Relaxed structures: Pm-3m MgPd(111) on Fm-3m Au(111)

4 cells of MgPd(111) on 9 of Au(111), with [01-1] along [10-1]; the film is strained by −1.9% and −1.9% in the plane and +1.5% along its normal. The learned potential PET-MAD placed the film on the substrate, for up to three pairs of terminations. DFT then relaxed up to 6 Å on each side of the interface, with the rest of the substrate held and the rest of the film rigid, and the same atoms of each slab alone.

The interface (45 Au, 28 Mg and 28 Pd atoms), relaxed in r2SCAN+rVV10:
101
Lattice="8.722 0 0 -4.361 7.5535 0 0 0 38.4" pbc="T T F"
Au 0.001 1.676 7.481
Au 2.909 1.676 7.481
Au 5.816 1.676 7.481
Au -1.452 4.194 7.481
Au 1.455 4.194 7.481
Au 4.362 4.194 7.481
Au -2.906 6.712 7.481
Au 0.001 6.712 7.481
Au 2.909 6.712 7.481
Au 1.454 2.514 9.909
Au 4.361 2.514 9.909
Au 7.269 2.514 9.909
Au 0 5.032 9.909
Au 2.907 5.032 9.909
Au 5.815 5.032 9.909
Au -1.454 7.55 9.909
Au 1.454 7.55 9.909
Au 4.361 7.55 9.909
Au 1.454 0.839 12.28
Au 4.361 0.839 12.28
Au 7.268 0.839 12.28
Au 0 3.357 12.28
Au 2.907 3.357 12.28
Au 5.815 3.357 12.28
Au -1.454 5.875 12.28
Au 1.454 5.875 12.28
Au 4.361 5.875 12.28
Au 5.81 1.649 14.507
Au 0.077 1.668 14.592
Au -1.393 4.218 14.598
Au 4.368 4.225 14.63
Au 2.958 6.67 14.621
Au 2.901 1.649 14.667
Au 1.502 4.195 14.714
Au -2.848 6.715 14.673
Au 0 6.677 14.678
Au 4.458 2.498 16.84
Au 7.247 2.452 16.774
Au 5.897 0.015 16.852
Au 0.084 0.031 16.977
Au -2.775 5.008 16.984
Au 1.485 2.474 17.139
Au 0.042 4.977 17.171
Au 3.009 5.035 17.268
Au 3.201 0.117 17.869
Pd -0.651 2.942 19.175
Pd 3.311 2.858 19.189
Pd -3.31 6.45 19.189
Pd 1.245 6.423 19.2
Mg 5.691 1.578 19.377
Mg 1.266 1.402 19.757
Mg -1.044 5.381 19.755
Mg 3.361 5.272 19.977
Pd 3.49 0.312 20.792
Pd 7.731 0.296 20.82
Pd 5.588 3.999 20.825
Pd 1.212 4.035 20.922
Mg -0.968 2.775 21.743
Mg 3.417 2.778 21.773
Mg -3.117 6.567 21.76
Mg 1.23 6.571 21.778
Pd 1.231 1.526 22.618
Pd 5.594 1.528 22.59
Pd -0.944 5.298 22.618
Pd 3.418 5.304 22.683
Mg 3.42 0.265 23.552
Mg 7.776 0.277 23.559
Mg 1.232 4.038 23.586
Mg 5.607 4.036 23.559
Pd -0.936 2.78 24.491
Pd 3.425 2.78 24.491
Pd -3.116 6.557 24.491
Pd 1.245 6.557 24.491
Mg 1.245 1.522 25.411
Mg 5.606 1.522 25.411
Mg -0.936 5.298 25.411
Mg 3.425 5.298 25.411
Pd 3.425 0.264 26.313
Pd 7.787 0.264 26.313
Pd 1.245 4.04 26.313
Pd 5.606 4.04 26.313
Mg -0.935 2.782 27.204
Mg 3.426 2.782 27.204
Mg -3.115 6.558 27.204
Mg 1.246 6.558 27.204
Pd 1.245 1.524 28.138
Pd 5.606 1.524 28.138
Pd -0.935 5.301 28.138
Pd 3.426 5.301 28.138
Mg 3.425 0.266 29.094
Mg 7.786 0.266 29.094
Mg 1.245 4.042 29.094
Mg 5.606 4.042 29.094
Pd -0.937 2.783 29.856
Pd 3.424 2.783 29.856
Pd -3.117 6.559 29.856
Pd 1.244 6.559 29.856
Mg 1.244 1.525 30.923
Mg 5.605 1.525 30.923
Mg -0.937 5.302 30.923
Mg 3.424 5.302 30.923

The strained slab of Pm-3m MgPd(111) alone (28 Mg and 28 Pd atoms), relaxed in r2SCAN+rVV10:
56
Lattice="8.722 0 0 -4.361 7.5535 0 0 0 25.6" pbc="T T F"
Pd -0.946 2.789 6.939
Pd 3.415 2.789 6.939
Pd -3.126 6.566 6.939
Pd 1.235 6.566 6.939
Mg 1.228 1.534 7.544
Mg 5.589 1.534 7.544
Mg -0.952 5.311 7.544
Mg 3.409 5.311 7.544
Pd 3.403 0.279 8.528
Pd 7.764 0.279 8.528
Pd 1.222 4.055 8.528
Pd 5.583 4.055 8.528
Mg -0.961 2.798 9.469
Mg 3.4 2.798 9.469
Mg -3.142 6.575 9.469
Mg 1.219 6.575 9.469
Pd 1.221 1.538 10.382
Pd 5.582 1.538 10.382
Pd -0.959 5.315 10.382
Pd 3.402 5.315 10.382
Mg 3.405 0.277 11.273
Mg 7.766 0.277 11.273
Mg 1.224 4.054 11.273
Mg 5.585 4.054 11.273
Pd -0.956 2.795 12.209
Pd 3.405 2.795 12.209
Pd -3.136 6.571 12.209
Pd 1.225 6.571 12.209
Mg 1.225 1.536 13.13
Mg 5.586 1.536 13.13
Mg -0.956 5.312 13.13
Mg 3.405 5.312 13.13
Pd 3.406 0.278 14.032
Pd 7.767 0.278 14.032
Pd 1.225 4.054 14.032
Pd 5.586 4.054 14.032
Mg -0.955 2.796 14.922
Mg 3.406 2.796 14.922
Mg -3.135 6.572 14.922
Mg 1.226 6.572 14.922
Pd 1.225 1.538 15.856
Pd 5.586 1.538 15.856
Pd -0.955 5.315 15.856
Pd 3.406 5.315 15.856
Mg 3.405 0.28 16.813
Mg 7.766 0.28 16.813
Mg 1.225 4.056 16.813
Mg 5.586 4.056 16.813
Pd -0.957 2.797 17.574
Pd 3.404 2.797 17.574
Pd -3.137 6.574 17.574
Pd 1.224 6.574 17.574
Mg 1.224 1.539 18.641
Mg 5.585 1.539 18.641
Mg -0.957 5.316 18.641
Mg 3.404 5.316 18.641

The interface (45 Au, 28 Mg and 28 Pd atoms), relaxed in r2SCAN+rVV10:
101
Lattice="8.722 0 0 -4.361 7.5535 0 0 0 38.4" pbc="T T F"
Au 0.001 1.676 7.57
Au 2.909 1.676 7.57
Au 5.816 1.676 7.57
Au -1.452 4.194 7.57
Au 1.455 4.194 7.57
Au 4.362 4.194 7.57
Au -2.906 6.712 7.57
Au 0.001 6.712 7.57
Au 2.909 6.712 7.57
Au 1.454 2.514 9.998
Au 4.361 2.514 9.998
Au 7.269 2.514 9.998
Au 0 5.032 9.998
Au 2.907 5.032 9.998
Au 5.815 5.032 9.998
Au -1.454 7.55 9.998
Au 1.454 7.55 9.998
Au 4.361 7.55 9.998
Au 1.454 0.839 12.369
Au 4.361 0.839 12.369
Au 7.268 0.839 12.369
Au 0 3.357 12.369
Au 2.907 3.357 12.369
Au 5.815 3.357 12.369
Au -1.454 5.875 12.369
Au 1.454 5.875 12.369
Au 4.361 5.875 12.369
Au 2.935 1.728 14.599
Au -2.909 6.65 14.644
Au 0.045 6.659 14.63
Au -0.001 1.682 14.745
Au 5.866 1.683 14.731
Au 2.936 6.661 14.736
Au 1.479 4.215 14.773
Au 4.394 4.205 14.805
Au -1.43 4.16 14.887
Au 2.949 0.022 16.788
Au 4.366 2.431 17.04
Au 1.543 2.471 17.009
Au -4.287 7.471 17.041
Au 1.475 7.451 17.028
Au -2.873 5.079 17.308
Au 0.066 5.066 17.255
Au 7.298 2.402 17.426
Au 2.939 4.688 18.267
Mg 0.572 3.317 19.235
Mg -1.417 6.91 19.194
Mg 2.947 7.3 19.195
Mg 5.313 3.322 19.251
Pd 2.944 2.097 19.909
Pd 0.84 5.837 20.094
Pd 5.045 5.844 20.093
Pd 7.307 2.073 20.383
Mg 0.823 0.807 21.004
Mg 5.073 0.805 21.01
Mg 2.947 4.543 21.031
Mg -1.416 4.618 21.097
Pd -1.412 7.101 21.89
Pd 2.95 7.109 21.926
Pd 0.76 3.317 21.95
Pd 5.134 3.317 21.96
Mg 2.949 2.064 22.802
Mg 0.778 5.846 22.843
Mg 5.119 5.844 22.842
Mg 7.307 2.054 22.953
Pd 0.789 0.797 23.803
Pd 5.114 0.795 23.806
Pd -1.408 4.592 23.825
Pd 2.948 4.573 23.798
Mg 0.775 3.315 24.706
Mg 5.136 3.315 24.706
Mg -1.406 7.092 24.706
Mg 2.955 7.092 24.706
Pd 2.955 2.057 25.626
Pd 7.316 2.057 25.626
Pd 0.775 5.833 25.626
Pd 5.136 5.833 25.626
Mg 0.776 0.797 26.543
Mg 5.137 0.797 26.543
Mg -1.405 4.574 26.543
Mg 2.956 4.574 26.543
Pd 0.775 3.316 27.422
Pd 5.136 3.316 27.422
Pd -1.405 7.093 27.422
Pd 2.956 7.093 27.422
Mg 2.956 2.057 28.333
Mg 7.317 2.057 28.333
Mg 0.776 5.834 28.333
Mg 5.137 5.834 28.333
Pd 0.775 0.8 29.302
Pd 5.136 0.8 29.302
Pd -1.405 4.577 29.302
Pd 2.956 4.577 29.302
Mg 0.775 3.318 30.222
Mg 5.136 3.318 30.222
Mg -1.405 7.095 30.222
Mg 2.956 7.095 30.222
Pd 2.955 2.059 30.873
Pd 7.316 2.059 30.873
Pd 0.774 5.836 30.873
Pd 5.135 5.836 30.873

The strained slab of Pm-3m MgPd(111) alone (28 Mg and 28 Pd atoms), relaxed in r2SCAN+rVV10:
56
Lattice="8.722 0 0 -4.361 7.5535 0 0 0 25.6" pbc="T T F"
Mg 0.73 3.344 6.971
Mg 5.093 3.345 6.971
Mg -1.45 7.119 6.971
Mg 2.912 7.121 6.971
Pd 2.911 2.085 7.998
Pd 7.272 2.085 7.999
Pd 0.73 5.862 7.999
Pd 5.091 5.862 7.999
Mg 0.735 0.823 8.758
Mg 5.096 0.823 8.758
Mg -1.445 4.6 8.76
Mg 2.916 4.6 8.757
Pd 0.739 3.339 9.728
Pd 5.099 3.339 9.728
Pd -1.442 7.116 9.728
Pd 2.919 7.116 9.727
Mg 2.92 2.079 10.657
Mg 7.281 2.079 10.657
Mg 0.74 5.856 10.657
Mg 5.1 5.856 10.657
Pd 0.743 0.818 11.561
Pd 5.104 0.818 11.561
Pd -1.438 4.595 11.562
Pd 2.924 4.595 11.562
Mg 0.747 3.333 12.473
Mg 5.108 3.333 12.473
Mg -1.434 7.11 12.473
Mg 2.927 7.11 12.473
Pd 2.927 2.075 13.393
Pd 7.288 2.075 13.393
Pd 0.747 5.851 13.393
Pd 5.108 5.851 13.393
Mg 0.748 0.816 14.309
Mg 5.108 0.816 14.309
Mg -1.433 4.592 14.309
Mg 2.928 4.592 14.309
Pd 0.747 3.334 15.189
Pd 5.108 3.334 15.189
Pd -1.434 7.111 15.189
Pd 2.928 7.111 15.189
Mg 2.928 2.075 16.1
Mg 7.289 2.075 16.1
Mg 0.748 5.852 16.1
Mg 5.109 5.852 16.1
Pd 0.747 0.818 17.069
Pd 5.108 0.818 17.069
Pd -1.434 4.595 17.069
Pd 2.927 4.595 17.069
Mg 0.747 3.336 17.989
Mg 5.108 3.336 17.989
Mg -1.434 7.113 17.989
Mg 2.927 7.113 17.989
Pd 2.927 2.077 18.64
Pd 7.288 2.077 18.64
Pd 0.746 5.854 18.64
Pd 5.107 5.854 18.64
